Relaxed point defects in Ti3Nb2Ru2 (R-3m)

Each is one defect in a periodic cell, named by the atoms that it adds and removes. Nearby atoms may have rearranged, and its site needn't be the most stable one. Unless it was free, the lattice is the bulk crystal's, which may come from another functional.

One Ti vacancy (Nb14Ru14Ti20), relaxed in r2SCAN:
48
Lattice="-2.2065 -6.3695 6.5054 -6.6194 -1.2739 -6.5054 4.4129 -5.0956 -6.5054" pbc="T T T"
Nb -2.241 -6.356 -10.152
Ti 0.026 -7.65 -8.262
Ti -2.208 -3.839 -8.263
Ti -4.403 -7.645 -8.191
Ru -4.415 -10.184 -7.426
Ru -2.213 -6.366 -7.431
Ru -4.404 -2.57 -7.424
Ti -2.202 -8.94 -6.511
Ti -4.42 -5.102 -6.521
Ti 0.024 -5.091 -6.441
Ru -4.407 -7.665 -5.582
Ru 0.011 -7.649 -5.639
Ru -6.6 -3.816 -5.578
Ru -2.194 -3.819 -5.639
Ti -4.426 -10.204 -4.755
Ti 2.186 -6.361 -4.788
Ti -4.38 -2.558 -4.753
Nb -2.16 -6.351 -4.73
Nb -6.629 -8.98 -3.647
Nb -2.162 -8.893 -3.646
Nb 2.183 -8.887 -3.648
Nb -4.353 -5.087 -3.647
Nb -2.19 -1.318 -3.645
Nb 2.002 -3.952 -2.966
Nb -4.405 -7.657 -2.854
Nb 0.023 -7.408 -2.941
Nb -1.98 -3.932 -2.941
Nb -6.603 -3.82 -2.863
Nb -2.2 -11.467 -2.847
Ti 0.008 -10.182 -1.755
Ti -6.611 -6.374 -1.758
Ti -2.188 -6.368 -1.688
Ti 0.013 -2.55 -1.683
Ru -2.183 -8.913 -0.912
Ru -4.386 -5.091 -0.917
Ru -2.199 -1.294 -0.913
Ru 0.015 -5.099 -0.832
Ti -8.804 -7.648 0.003
Ti -4.407 -7.633 0.002
Ti 0 -7.643 -0.006
Ti -2.181 -3.827 -0.004
Ru 0.011 -10.199 0.865
Ru -6.609 -6.372 0.91
Ru -2.208 -6.372 0.922
Ti -2.2 -8.955 1.719
Ti 0.01 -5.106 1.732
Ti -4.397 -5.078 1.753
Nb -2.205 -6.375 3.647

One Nb vacancy (Nb13Ru14Ti21), relaxed in r2SCAN:
48
Lattice="-2.2065 -6.3695 6.5054 -6.6194 -1.2739 -6.5054 4.4129 -5.0956 -6.5054" pbc="T T T"
Ti -2.206 -6.37 -12.925
Nb -2.208 -8.674 -9.47
Nb -4.201 -5.216 -9.47
Nb -0.211 -5.219 -9.47
Ti -4.409 -7.642 -8.189
Ti -0.003 -7.64 -8.189
Ti -2.208 -3.826 -8.189
Ru -4.398 -10.182 -7.413
Ru 2.191 -6.361 -7.413
Ru -4.413 -2.566 -7.413
Ru -2.206 -6.37 -7.34
Ti -2.208 -8.908 -6.512
Ti -4.403 -5.099 -6.512
Ti -0.008 -5.102 -6.512
Ru 0.004 -7.654 -5.577
Ru -4.424 -7.641 -5.577
Ru -2.199 -3.813 -5.577
Ti -4.411 -10.226 -4.788
Ti -2.206 -6.37 -4.773
Ti 2.235 -6.351 -4.788
Ti -4.444 -2.532 -4.788
Nb -6.614 -8.968 -3.637
Nb -2.217 -8.973 -3.639
Nb 2.248 -8.888 -3.637
Nb -4.455 -5.058 -3.639
Nb 0.053 -5.077 -3.639
Nb -2.253 -1.253 -3.637
Nb 0.006 -7.651 -2.856
Nb -4.422 -7.645 -2.856
Nb -2.203 -3.813 -2.856
Ti -0.01 -10.203 -1.751
Ti -6.625 -6.355 -1.751
Ti -2.206 -6.37 -1.758
Ti 0.015 -2.55 -1.751
Ru -2.21 -8.934 -0.916
Ru -4.426 -5.084 -0.916
Ru 0.016 -5.09 -0.916
Ti -4.402 -7.644 0.004
Ti -0.005 -7.634 0.004
Ti -2.213 -3.831 0.004
Ru 0.001 -10.188 0.868
Ru -6.617 -6.373 0.868
Ru -2.206 -6.37 0.913
Ru -0.004 -2.548 0.868
Ti -2.188 -8.928 1.756
Ti -4.431 -5.106 1.756
Ti 0 -5.075 1.756
Nb -2.206 -6.37 3.67

One Ru vacancy (Nb14Ru13Ti21), relaxed in r2SCAN:
48
Lattice="-2.2065 -6.3695 6.5054 -6.6194 -1.2739 -6.5054 4.4129 -5.0956 -6.5054" pbc="T T T"
Ti -2.206 -6.369 -12.926
Nb -2.205 -8.749 -9.397
Nb -4.268 -5.181 -9.397
Nb -0.146 -5.178 -9.397
Nb -2.206 -6.369 -7.747
Ru -4.409 -10.212 -7.392
Ru 2.223 -6.355 -7.392
Ru -4.433 -2.541 -7.392
Ti -2.214 -8.956 -6.513
Ti -4.442 -5.069 -6.513
Ti 0.038 -5.083 -6.513
Ru -4.401 -7.638 -5.6
Ru -0.01 -7.636 -5.6
Ru -2.207 -3.834 -5.6
Ti -2.206 -6.369 -4.791
Ti -4.414 -10.254 -4.745
Ti 2.262 -6.339 -4.745
Ti -4.467 -2.515 -4.745
Nb -6.614 -8.94 -3.637
Nb -2.205 -8.939 -3.642
Nb 2.223 -8.901 -3.637
Nb -4.432 -5.086 -3.642
Nb 0.019 -5.084 -3.642
Nb -2.229 -1.268 -3.637
Nb -0.012 -7.652 -2.849
Nb -4.414 -7.628 -2.849
Nb -2.193 -3.828 -2.849
Ti 0.011 -10.195 -1.738
Ti -4.408 -10.045 -1.696
Ti -6.628 -6.377 -1.738
Ti -2.206 -6.369 -1.735
Ti 2.078 -6.439 -1.696
Ti -4.288 -2.625 -1.696
Ti -0.002 -2.536 -1.738
Ru -2.188 -8.91 -0.898
Ru -4.415 -5.115 -0.898
Ru -0.015 -5.084 -0.898
Ti -4.407 -7.63 0.036
Ti -0.014 -7.645 0.036
Ti -2.198 -3.833 0.036
Ru 0.003 -10.186 0.894
Ru -6.617 -6.375 0.894
Ru -2.206 -6.369 0.932
Ru -0.006 -2.547 0.894
Ti -2.193 -8.924 1.773
Ti -4.425 -5.103 1.773
Ti 0 -5.081 1.773
Nb -2.206 -6.369 3.674
